Relaxed structures from a DFT study of these cases:
- RuO4 adsorbed on a full inhibitor layer of hexanethiol (bound by HexSH → C6H13S* + ½ H2; 5.7 per nm²) on bare Ru(0001)
- the reaction [C6H13S]* + RuO4 → [C6H13S]ORuO3* at a full inhibitor layer of hexanethiol (bound by HexSH → C6H13S* + ½ H2; 5.7 per nm²) on bare Ru(0001)
- the reaction RuO4 → RuO3* + O* at a full inhibitor layer of hexanethiol (bound by HexSH → C6H13S* + ½ H2; 5.7 per nm²) on bare Ru(0001)
- RuO4 adsorbed on a full inhibitor layer of hexanethiol (bound by HexSH → C6H13S* + ½ H2; 5.7 per nm²), less one molecule per cell, on bare Ru(0001)
- the reaction RuO4 → RuO3* + O* at a full inhibitor layer of hexanethiol (bound by HexSH → C6H13S* + ½ H2; 5.7 per nm²), less one molecule per cell, on bare Ru(0001)

They can include metastable forms and reference structures, such as a clean host or a free molecule. Learned potentials proposed many of the starting structures, and made any amorphous part.

A slab (C48H104Ru100S8), relaxed in r2SCAN+rVV10 with the first 50 atoms held:
260
Lattice="13.485 0 0 -6.7425 11.6784 0 0 0 30" pbc="T T F"
Ru 0 1.557 6
Ru 2.697 1.557 6
Ru 5.394 1.557 6
Ru 8.091 1.557 6
Ru 10.788 1.557 6
Ru -1.349 3.893 6
Ru 1.348 3.893 6
Ru 4.045 3.893 6
Ru 6.742 3.893 6
Ru 9.439 3.893 6
Ru -2.697 6.229 6
Ru 0 6.229 6
Ru 2.697 6.229 6
Ru 5.394 6.229 6
Ru 8.091 6.229 6
Ru -4.046 8.564 6
Ru -1.349 8.564 6
Ru 1.348 8.564 6
Ru 4.045 8.564 6
Ru 6.742 8.564 6
Ru -5.394 10.9 6
Ru -2.697 10.9 6
Ru 0 10.9 6
Ru 2.697 10.9 6
Ru 5.394 10.9 6
Ru 1.348 0.779 8.126
Ru 4.045 0.779 8.126
Ru 6.742 0.779 8.126
Ru 9.439 0.779 8.126
Ru 12.136 0.779 8.126
Ru 0 3.114 8.126
Ru 2.697 3.114 8.126
Ru 5.394 3.114 8.126
Ru 8.091 3.114 8.126
Ru 10.788 3.114 8.126
Ru -1.349 5.45 8.126
Ru 1.348 5.45 8.126
Ru 4.045 5.45 8.126
Ru 6.742 5.45 8.126
Ru 9.439 5.45 8.126
Ru -2.697 7.786 8.126
Ru 0 7.786 8.126
Ru 2.697 7.786 8.126
Ru 5.394 7.786 8.126
Ru 8.091 7.786 8.126
Ru -4.046 10.121 8.126
Ru -1.349 10.121 8.126
Ru 1.348 10.121 8.126
Ru 4.045 10.121 8.126
Ru 6.742 10.121 8.126
Ru 0.004 1.567 10.233
Ru 8.09 1.553 10.232
Ru 4.041 3.888 10.236
Ru -2.707 6.229 10.223
Ru 2.696 6.227 10.247
Ru 5.392 6.235 10.238
Ru -4.045 8.559 10.24
Ru 1.35 8.559 10.235
Ru 4.037 8.562 10.249
Ru 6.739 8.564 10.25
Ru -5.395 10.91 10.229
Ru -2.7 10.896 10.244
Ru 0.01 10.904 10.246
Ru 2.691 10.903 10.244
Ru 5.404 10.897 10.249
Ru 2.693 1.558 10.251
Ru 5.399 1.559 10.256
Ru 10.785 1.555 10.255
Ru -1.356 3.891 10.274
Ru 1.345 3.886 10.254
Ru 6.739 3.892 10.26
Ru 9.435 3.909 10.253
Ru 0.002 6.217 10.254
Ru 8.127 6.206 10.289
Ru -1.347 8.558 10.258
Ru 1.339 0.814 12.326
Ru 4.085 0.759 12.305
Ru 6.739 0.778 12.326
Ru 9.442 0.762 12.316
Ru 12.1 0.793 12.31
Ru 0.007 3.11 12.301
Ru 5.404 3.117 12.328
Ru 8.07 3.082 12.302
Ru 10.832 3.094 12.32
Ru -1.274 5.417 12.344
Ru 1.324 5.406 12.287
Ru 4.031 5.434 12.296
Ru 6.717 5.453 12.312
Ru -2.695 7.83 12.304
Ru 0.013 7.771 12.316
Ru 2.738 7.757 12.327
Ru 5.417 7.763 12.304
Ru 8.061 7.791 12.317
Ru -4.041 10.11 12.311
Ru -1.37 10.108 12.309
Ru 1.354 10.095 12.297
Ru 4.079 10.112 12.31
Ru 6.743 10.121 12.313
Ru 2.666 3.111 12.353
Ru 9.433 5.404 12.574
S -2.503 6.399 13.999
S 1.365 8.576 14.024
S -5.372 10.939 14.006
S 5.418 0.107 14.118
S 10.787 0.073 14.097
S 3.962 3.97 14.085
S 6.738 7.102 14.134
S 9.139 3.727 14.186
H 5.58 2.014 15.519
H 7.15 4.013 15.513
H 4.958 7.929 15.54
H 6.322 9.05 15.451
H 2.558 5.196 15.578
H 4.226 5.8 15.589
C 6.047 8.003 15.607
C 11.25 0.79 15.741
C 5.241 0.998 15.73
H 10.982 1.849 15.676
C 8.198 4.262 15.701
C 3.609 4.901 15.656
H 8.281 5.35 15.725
H 12.336 0.709 15.8
C -2.441 6.596 15.832
C 1.189 9.173 15.754
H 1.729 10.122 15.764
C -5.132 11.181 15.818
H 1.983 0.525 15.93
H 4.169 1.033 15.943
H 0.121 9.384 15.858
H -3.211 10.233 15.919
H -2.112 7.629 15.981
H -0.503 5.715 16.101
H -3.472 6.51 16.189
H -4.56 9.147 16.175
H -1.824 4.583 16.273
H -6.124 11.122 16.276
C -4.19 10.152 16.408
C -1.514 5.606 16.511
H 7.074 0.285 16.586
H 9.456 0.14 16.693
H 2.748 8 16.658
H 1.143 7.296 16.818
C 1.694 8.244 16.838
H 4.048 10.683 16.832
C 10.535 0.072 16.868
C 6.014 0.349 16.857
H 3.288 3.207 16.942
H 9.846 3.676 16.944
H 4.951 3.77 16.884
C 3.91 4.11 16.911
C 6.594 7.436 16.897
H 7.691 7.443 16.864
H 8.496 2.556 16.983
C 8.751 3.623 16.96
H 6.299 6.384 16.995
H -1.079 10.998 16.994
C -4.074 10.344 17.916
C -1.518 5.841 18.02
H 6.401 9.274 17.983
H -0.576 1.27 18.07
H 6.278 2.119 18.057
H 4.297 5.855 18.107
C 6.124 8.222 18.113
H -3.686 11.35 18.126
C 5.849 1.115 18.166
C 8.251 4.318 18.223
C 3.688 4.943 18.169
H 2.645 5.283 18.207
H 8.503 5.385 18.163
H -1.179 6.867 18.22
H 5.027 8.202 18.163
C 1.535 8.925 18.195
H -2.186 9.343 18.224
H 2.09 9.872 18.183
C 10.852 0.625 18.257
H 10.517 1.666 18.322
H 7.154 4.276 18.269
H 0.481 9.204 18.331
H 4.78 1.268 18.365
H -2.552 5.794 18.388
H -3.586 8.304 18.405
H -5.08 10.317 18.354
H 5.976 11.235 18.382
H 0.371 4.898 18.464
C 12.323 0.545 18.648
C -3.209 9.313 18.623
H -1.016 3.845 18.677
C -0.664 4.875 18.83
H 10.257 0.069 18.994
H 7.567 0.323 19.202
H 3.022 7.779 19.264
C 6.484 0.42 19.362
H 5.052 3.802 19.388
H 9.935 3.76 19.44
C 6.707 7.7 19.417
H 7.804 7.722 19.357
C 1.982 8.104 19.396
H -0.643 11.072 19.432
C 8.838 3.739 19.502
C 4.031 4.199 19.454
H 6.437 6.643 19.538
H 1.386 7.185 19.456
H 8.565 2.679 19.588
H 3.376 3.322 19.554
H 1.072 1.585 19.975
C 12.548 0.781 20.135
C -3.175 9.529 20.131
C -0.689 5.221 20.316
H -2.789 10.534 20.341
H -5.726 11.528 20.268
H 12.073 1.729 20.418
H -0.348 6.255 20.438
C 0.537 0.8 20.516
H -1.315 8.476 20.479
H -4.202 9.515 20.515
H 6.566 9.532 20.527
H 6.603 2.168 20.609
H 4.615 5.907 20.615
C 6.257 8.486 20.64
H 2.513 9.765 20.648
H 12.025 0.004 20.704
C 6.221 1.143 20.677
C 3.909 5.072 20.696
H -1.727 5.209 20.668
H 2.915 5.528 20.721
H 8.707 5.533 20.673
H -2.751 7.484 20.701
H 5.16 8.499 20.677
C 1.85 8.892 20.694
H 5.138 1.238 20.823
H 1.172 4.211 20.79
H 7.3 4.502 20.796
C 8.397 4.484 20.754
H 0.834 9.297 20.759
C -2.341 8.485 20.857
H -0.266 3.296 21.221
C 0.156 4.3 21.183
H 0.679 0.975 21.584
H 7.922 0.329 21.75
C 6.842 0.439 21.876
H 3.178 7.706 21.941
C 6.813 7.92 21.94
H 7.906 7.908 21.923
C 2.152 8.081 21.947
H -2.3 8.668 21.933
H 5.155 3.865 22.003
C 8.953 3.876 22.033
H 10.047 3.864 22.016
C 4.156 4.311 21.99
H 1.486 7.215 22.02
H -0.319 11.115 22
H 3.434 3.498 22.108
H 6.478 6.889 22.091
H 8.617 2.843 22.152
H 0.226 4.669 22.209
H 6.666 0.991 22.802
H 6.497 8.504 22.806
H 2.019 8.68 22.849
H 8.64 4.434 22.917
H 4.069 4.963 22.862

A slab (C48H104Ru100S8), relaxed in r2SCAN+rVV10 with the first 50 atoms held:
260
Lattice="13.485 0 0 -6.7425 11.6784 0 0 0 30" pbc="T T F"
Ru 0 1.557 6
Ru 2.697 1.557 6
Ru 5.394 1.557 6
Ru 8.091 1.557 6
Ru 10.788 1.557 6
Ru -1.349 3.893 6
Ru 1.348 3.893 6
Ru 4.045 3.893 6
Ru 6.742 3.893 6
Ru 9.439 3.893 6
Ru -2.697 6.229 6
Ru 0 6.229 6
Ru 2.697 6.229 6
Ru 5.394 6.229 6
Ru 8.091 6.229 6
Ru -4.046 8.564 6
Ru -1.349 8.564 6
Ru 1.348 8.564 6
Ru 4.045 8.564 6
Ru 6.742 8.564 6
Ru -5.394 10.9 6
Ru -2.697 10.9 6
Ru 0 10.9 6
Ru 2.697 10.9 6
Ru 5.394 10.9 6
Ru 1.348 0.779 8.126
Ru 4.045 0.779 8.126
Ru 6.742 0.779 8.126
Ru 9.439 0.779 8.126
Ru 12.136 0.779 8.126
Ru 0 3.114 8.126
Ru 2.697 3.114 8.126
Ru 5.394 3.114 8.126
Ru 8.091 3.114 8.126
Ru 10.788 3.114 8.126
Ru -1.349 5.45 8.126
Ru 1.348 5.45 8.126
Ru 4.045 5.45 8.126
Ru 6.742 5.45 8.126
Ru 9.439 5.45 8.126
Ru -2.697 7.786 8.126
Ru 0 7.786 8.126
Ru 2.697 7.786 8.126
Ru 5.394 7.786 8.126
Ru 8.091 7.786 8.126
Ru -4.046 10.121 8.126
Ru -1.349 10.121 8.126
Ru 1.348 10.121 8.126
Ru 4.045 10.121 8.126
Ru 6.742 10.121 8.126
Ru 0.003 1.568 10.234
Ru 8.087 1.552 10.227
Ru 4.042 3.89 10.232
Ru -2.706 6.228 10.223
Ru 5.393 6.234 10.245
Ru -4.043 8.562 10.237
Ru -1.347 8.557 10.247
Ru 1.35 8.559 10.232
Ru 4.043 8.56 10.247
Ru -5.393 10.909 10.235
Ru -2.7 10.892 10.245
Ru 0.007 10.905 10.248
Ru 2.693 10.901 10.246
Ru 2.688 1.558 10.258
Ru 5.398 1.56 10.255
Ru 10.785 1.556 10.254
Ru -1.356 3.89 10.272
Ru 1.342 3.887 10.253
Ru 6.741 3.892 10.254
Ru 9.436 3.909 10.251
Ru 0.004 6.217 10.251
Ru 2.697 6.227 10.25
Ru 8.127 6.206 10.29
Ru 6.737 8.566 10.256
Ru 5.405 10.898 10.251
Ru 1.332 0.815 12.333
Ru 4.061 0.784 12.304
Ru 6.718 0.77 12.316
Ru 9.435 0.763 12.314
Ru 12.098 0.793 12.312
Ru 0.009 3.111 12.301
Ru 2.658 3.11 12.345
Ru 5.411 3.113 12.33
Ru 8.067 3.073 12.297
Ru 10.83 3.094 12.323
Ru -1.269 5.419 12.339
Ru 1.322 5.411 12.288
Ru 4.032 5.455 12.31
Ru 6.719 5.461 12.317
Ru -2.693 7.844 12.298
Ru 0.015 7.776 12.313
Ru 2.741 7.759 12.325
Ru 5.423 7.761 12.309
Ru 8.067 7.797 12.314
Ru -4.042 10.11 12.309
Ru -1.344 10.121 12.317
Ru 1.352 10.111 12.303
Ru 4.086 10.114 12.314
Ru 6.746 10.121 12.322
Ru 9.434 5.408 12.57
S 4.018 3.935 14.02
S -2.499 6.406 13.975
S 1.373 8.576 14.002
S -5.351 10.929 14.018
S 10.784 0.033 14.083
S 6.79 7.017 14.138
S -1.366 11.671 14.109
S 9.179 3.702 14.157
H 4.785 7.502 15.392
H 7.29 0.165 15.535
H 7.197 4.008 15.459
H 5.975 8.813 15.499
C 5.838 7.73 15.573
C 6.249 0.473 15.672
H 6.216 1.567 15.697
C 8.253 4.135 15.711
H 12.399 0.472 15.779
C 11.312 0.573 15.77
H 11.063 1.637 15.818
C 3.901 4.303 15.823
C -2.401 6.487 15.803
C 1.163 8.842 15.805
C -5.011 11.052 15.826
H 2.392 0.238 15.932
H 3.238 5.168 15.907
H 8.433 5.198 15.885
H 0.104 9.087 15.919
H -2.152 4.367 16.015
H -0.656 5.261 16.011
H -1.875 7.424 16.014
H -4.943 8.913 16.012
H -3.373 9.684 16
H 1.758 9.727 16.041
H 4.91 4.605 16.119
H -3.429 6.584 16.165
H 3.986 2.232 16.346
H -5.966 11.28 16.309
H 2.366 2.911 16.37
C -1.685 5.286 16.386
H 1.009 6.768 16.357
C -4.393 9.784 16.385
H 2.627 7.443 16.505
C 3.41 3.12 16.63
H 8.448 2.237 16.71
C 1.564 7.662 16.665
H 4.105 10.377 16.71
H -1.111 10.429 16.793
H 2.816 11.572 16.797
C 8.684 3.292 16.894
H 6.171 6.077 16.9
C 6.345 7.158 16.88
H 7.431 7.288 16.943
C 3.904 11.445 16.867
C -1.127 11.52 16.894
H 4.558 0.121 16.95
H 9.772 3.35 17.01
C -1.713 5.327 17.908
C -4.41 9.812 17.912
H 7.413 0.121 18.046
H 4.602 7.75 18.007
C 3.556 3.371 18.128
H 6.94 3.62 18.127
C 5.695 7.795 18.101
C 1.308 7.973 18.136
H 5.951 8.862 18.137
C 6.329 0.242 18.18
H -1.464 3.213 18.234
C 8.028 3.764 18.188
H 0.037 4.112 18.234
H -2.757 5.356 18.25
H -4.123 7.695 18.204
H 12.207 0.086 18.323
C 11.114 0.184 18.258
H 8.18 4.847 18.292
H -1.261 6.264 18.258
H 0.234 8.15 18.282
H -2.646 8.634 18.288
H -5.453 9.843 18.256
H -3.956 10.748 18.264
H 10.897 1.249 18.405
H 6.166 1.311 18.371
H 4.609 3.598 18.351
H 2.991 4.267 18.41
H 1.806 8.918 18.393
C -1.008 4.153 18.57
C -3.705 8.639 18.577
H 3.627 1.29 18.653
H 2.04 2.011 18.835
H 1.254 5.95 18.879
H 2.841 6.695 18.944
C 3.111 2.198 18.987
C 1.772 6.892 19.101
H -0.572 10.055 19.233
H 8.423 1.983 19.341
H 3.959 9.999 19.263
H 2.63 11.142 19.295
C 8.574 3.067 19.427
H 5.787 6.071 19.384
C 6.127 7.116 19.394
H 7.224 7.072 19.428
C -0.856 11.104 19.387
C 3.722 11.064 19.382
H 9.66 3.218 19.467
H -1.951 11.11 19.454
C -1.057 4.232 20.09
C -3.818 8.67 20.097
H -2.103 4.259 20.415
H -0.623 5.187 20.412
H -3.547 6.545 20.439
H -4.878 8.684 20.377
H -0.748 2.12 20.452
C 3.393 2.411 20.469
H 0.726 3.081 20.49
H -2.056 7.48 20.515
H -3.398 9.611 20.468
H 7.564 0.016 20.58
H 4.47 2.569 20.602
C 1.543 7.27 20.558
H 4.519 7.844 20.611
C 5.614 7.805 20.648
H 6.867 3.392 20.692
C 7.95 3.571 20.722
H 0.471 7.434 20.722
H 5.952 8.848 20.65
C -0.263 11.598 20.699
C -0.331 3.08 20.764
H 2.916 3.34 20.801
H 8.072 4.659 20.778
C -3.12 7.497 20.768
H 2.027 8.235 20.756
C 4.15 11.534 20.767
H 5.243 11.468 20.844
H 6.11 0.931 20.905
H 10.645 0.918 20.87
H 3.422 0.321 21.033
H 1.855 1.096 21.251
C 2.934 1.249 21.338
H 1.548 5.268 21.39
H 3.129 6.045 21.385
C 2.06 6.222 21.534
H -0.159 9.683 21.707
H 8.406 1.838 21.946
H -0.394 3.135 21.853
H 5.724 6.073 21.948
C 6.066 7.112 21.926
H -3.203 7.544 21.856
H 3.793 9.693 21.86
C -0.568 10.682 21.876
C 3.511 10.747 21.903
H 2.421 10.797 21.854
C 8.548 2.921 21.962
H 9.624 3.109 22.018
H 7.157 7.098 21.994
H -1.645 10.577 22.026
H 3.165 1.415 22.392
H 1.913 6.527 22.572
H 5.681 7.611 22.817
H -0.14 11.065 22.806
H 8.095 3.305 22.877
H 3.817 11.134 22.878

A slab (C48H104O4Ru101S8), relaxed in r2SCAN+rVV10 with the first 50 atoms held:
265
Lattice="13.485 0 0 -6.7425 11.6784 0 0 0 30" pbc="T T F"
Ru 0 1.557 6
Ru 2.697 1.557 6
Ru 5.394 1.557 6
Ru 8.091 1.557 6
Ru 10.788 1.557 6
Ru -1.349 3.893 6
Ru 1.348 3.893 6
Ru 4.045 3.893 6
Ru 6.742 3.893 6
Ru 9.439 3.893 6
Ru -2.697 6.229 6
Ru 0 6.229 6
Ru 2.697 6.229 6
Ru 5.394 6.229 6
Ru 8.091 6.229 6
Ru -4.046 8.564 6
Ru -1.349 8.564 6
Ru 1.348 8.564 6
Ru 4.045 8.564 6
Ru 6.742 8.564 6
Ru -5.394 10.9 6
Ru -2.697 10.9 6
Ru 0 10.9 6
Ru 2.697 10.9 6
Ru 5.394 10.9 6
Ru 1.348 0.779 8.126
Ru 4.045 0.779 8.126
Ru 6.742 0.779 8.126
Ru 9.439 0.779 8.126
Ru 12.136 0.779 8.126
Ru 0 3.114 8.126
Ru 2.697 3.114 8.126
Ru 5.394 3.114 8.126
Ru 8.091 3.114 8.126
Ru 10.788 3.114 8.126
Ru -1.349 5.45 8.126
Ru 1.348 5.45 8.126
Ru 4.045 5.45 8.126
Ru 6.742 5.45 8.126
Ru 9.439 5.45 8.126
Ru -2.697 7.786 8.126
Ru 0 7.786 8.126
Ru 2.697 7.786 8.126
Ru 5.394 7.786 8.126
Ru 8.091 7.786 8.126
Ru -4.046 10.121 8.126
Ru -1.349 10.121 8.126
Ru 1.348 10.121 8.126
Ru 4.045 10.121 8.126
Ru 6.742 10.121 8.126
Ru 10.785 1.549 10.246
Ru 5.394 1.559 10.247
Ru 8.086 1.56 10.226
Ru -1.357 3.891 10.244
Ru 4.042 3.884 10.226
Ru 9.411 3.917 10.245
Ru -2.713 6.231 10.217
Ru 2.675 6.225 10.247
Ru 5.395 6.243 10.225
Ru -4.046 8.557 10.237
Ru -1.353 8.563 10.25
Ru 1.345 8.559 10.224
Ru 4.039 8.558 10.234
Ru 6.736 8.57 10.244
Ru -5.404 10.916 10.232
Ru -2.708 10.901 10.241
Ru 0.005 10.904 10.236
Ru 2.691 10.905 10.226
Ru 5.403 10.91 10.241
Ru 0.011 1.549 10.284
Ru 2.672 1.571 10.269
Ru 1.362 3.872 10.272
Ru 6.742 3.892 10.25
Ru 0.009 6.207 10.251
Ru 8.123 6.217 10.283
Ru 4.052 5.465 12.25
Ru 9.394 0.718 12.296
Ru 4.107 0.75 12.295
Ru 6.745 0.771 12.32
Ru 5.437 3.105 12.315
Ru 8.081 3.093 12.309
Ru 10.822 3.092 12.276
Ru -1.34 5.469 12.294
Ru 6.725 5.46 12.294
Ru -2.706 7.836 12.301
Ru 0.005 7.776 12.295
Ru 2.725 7.762 12.306
Ru 5.42 7.773 12.292
Ru 8.048 7.804 12.319
Ru -4.035 10.102 12.303
Ru -1.377 10.108 12.3
Ru 1.348 10.095 12.282
Ru 4.052 10.093 12.284
Ru 6.722 10.143 12.298
Ru -0.118 3.084 12.443
Ru 1.32 5.444 12.365
Ru 1.38 0.832 12.532
Ru 12.03 0.796 12.523
Ru 2.743 3.107 12.527
Ru 9.414 5.383 12.597
O 12.01 2.389 13.737
O 2.095 1.969 14.045
S -2.541 6.395 14.001
S 1.341 8.584 14.017
S -5.39 10.766 14.018
S 5.442 0.099 14.125
S 4.255 4.124 14.058
S 3.816 11.584 14.121
S 6.704 7.177 14.172
S 8.948 3.815 14.303
O 1.278 5.358 14.376
Ru 1.031 3.572 14.578
H 6.816 4.151 15.437
H 6.207 9.178 15.426
H 5.673 1.988 15.545
H 3.116 5.6 15.505
H 4.876 8.017 15.494
H 10.972 1.731 15.582
C 5.959 8.128 15.6
C 10.438 0.789 15.736
C 5.21 1.015 15.72
C 7.857 4.353 15.7
C 4.006 4.989 15.674
H 4.882 5.637 15.74
C 1.143 9.209 15.73
H 9.369 0.996 15.828
H 4.132 1.162 15.829
H 7.977 5.435 15.78
C -2.556 6.48 15.838
H 0.102 9.538 15.772
H 1.785 10.094 15.784
C -5.163 11.117 15.81
H 1.961 0.462 15.867
O 0.385 2.802 15.968
H -3.246 10.171 15.988
H -2.009 4.417 16.082
H -0.66 5.526 16.075
H -3.605 6.405 16.142
H -2.197 7.487 16.071
H -4.596 9.073 16.119
H -6.164 11.1 16.248
C -1.684 5.399 16.441
C -4.249 10.069 16.419
H 3.088 3.339 16.708
H 0.865 7.309 16.708
H 2.52 7.899 16.737
H 6.895 0.168 16.755
C 1.473 8.213 16.824
C 10.957 0 16.92
C 5.815 0.288 16.904
H 7.989 2.596 16.942
C 3.878 4.082 16.876
C 6.46 7.604 16.929
H 3.88 10.634 16.866
H 5.309 11.666 16.904
H 4.811 3.53 17.025
C 8.304 3.647 16.97
H 9.4 3.629 17.005
H 6.255 6.53 17.001
H 7.551 7.702 16.983
H -1.346 10.955 16.965
C -4.205 10.162 17.942
H 2.552 5.322 18.03
C -1.706 5.442 17.966
C 3.558 4.896 18.126
H 4.734 8.228 18.06
C 5.828 8.302 18.129
H 6.058 9.374 18.104
H 9.356 0.634 18.205
C 10.456 0.631 18.216
C 5.545 1.017 18.217
H 10.756 1.686 18.245
H 6.027 2.001 18.199
H -1.177 3.37 18.187
H 6.687 4.339 18.234
C 7.786 4.315 18.238
H 8.107 5.365 18.245
H 4.245 5.752 18.191
C 1.227 8.866 18.181
H -2.384 9.038 18.232
H 0.173 9.168 18.245
H 1.805 9.8 18.237
H -3.779 11.128 18.243
H 4.47 1.213 18.307
H 0.182 4.447 18.267
H -2.743 5.352 18.32
H -1.355 6.423 18.313
H -3.839 8.066 18.269
H -5.231 10.151 18.332
C -0.861 4.34 18.592
C -3.422 9.029 18.593
H 2.999 3.209 19.343
H 2.613 7.672 19.323
H 7.11 0.113 19.396
C 6.02 0.245 19.44
C 3.66 4.083 19.409
H 0.96 7.089 19.373
C 6.298 7.696 19.445
C 1.569 8.004 19.387
H 3.929 10.546 19.434
H -1.145 10.91 19.416
H 7.961 2.584 19.512
C 8.281 3.634 19.507
H 9.378 3.608 19.494
H 4.677 3.683 19.504
H 6.029 6.632 19.468
H 7.396 7.724 19.486
C 4.196 11.611 19.477
H 5.293 11.645 19.519
C -0.931 4.312 20.112
C -3.432 9.091 20.115
H -0.543 2.193 20.342
H 0.901 3.196 20.426
H -1.982 4.253 20.426
H -1.666 7.867 20.426
H -2.98 10.034 20.443
H -0.552 5.26 20.515
H -3.177 6.967 20.478
H -4.471 9.121 20.465
H 2.281 5.235 20.586
H 4.635 8.392 20.613
H 9.263 0.507 20.688
C 10.358 0.552 20.742
C -0.153 3.146 20.709
C 3.32 4.892 20.653
H 3.934 5.801 20.664
C 5.731 8.385 20.677
C 1.347 8.754 20.696
H 0.309 9.105 20.732
H 6.036 9.438 20.676
H 1.964 9.661 20.692
C 5.639 0.918 20.752
H 4.549 1.04 20.788
H 10.61 1.619 20.766
H 6.052 1.933 20.769
H 6.708 4.344 20.789
C 7.805 4.32 20.78
H 8.124 5.369 20.763
C -2.708 7.915 20.757
H -0.207 3.134 21.8
H -2.708 7.982 21.847
C 3.528 4.118 21.947
C 1.65 7.931 21.939
H 7.2 0.023 21.966
C 6.114 0.149 21.977
H 2.916 3.212 21.965
C 8.319 3.647 22.045
H 5.832 6.682 22.018
H 1.025 7.035 21.979
H 2.693 7.602 21.951
C 6.165 7.723 21.977
H 3.828 10.5 22.035
H -1.072 10.828 22.009
C 4.096 11.56 22.021
H 8.005 2.6 22.089
H 9.412 3.661 22.078
H 4.572 3.811 22.057
H 7.255 7.721 22.07
H 5.184 11.625 22.11
H 3.261 4.718 22.82
H 5.756 8.239 22.848
H 1.47 8.505 22.85
H 10.403 0.348 22.906
H 5.846 0.663 22.903
H 7.951 4.144 22.944
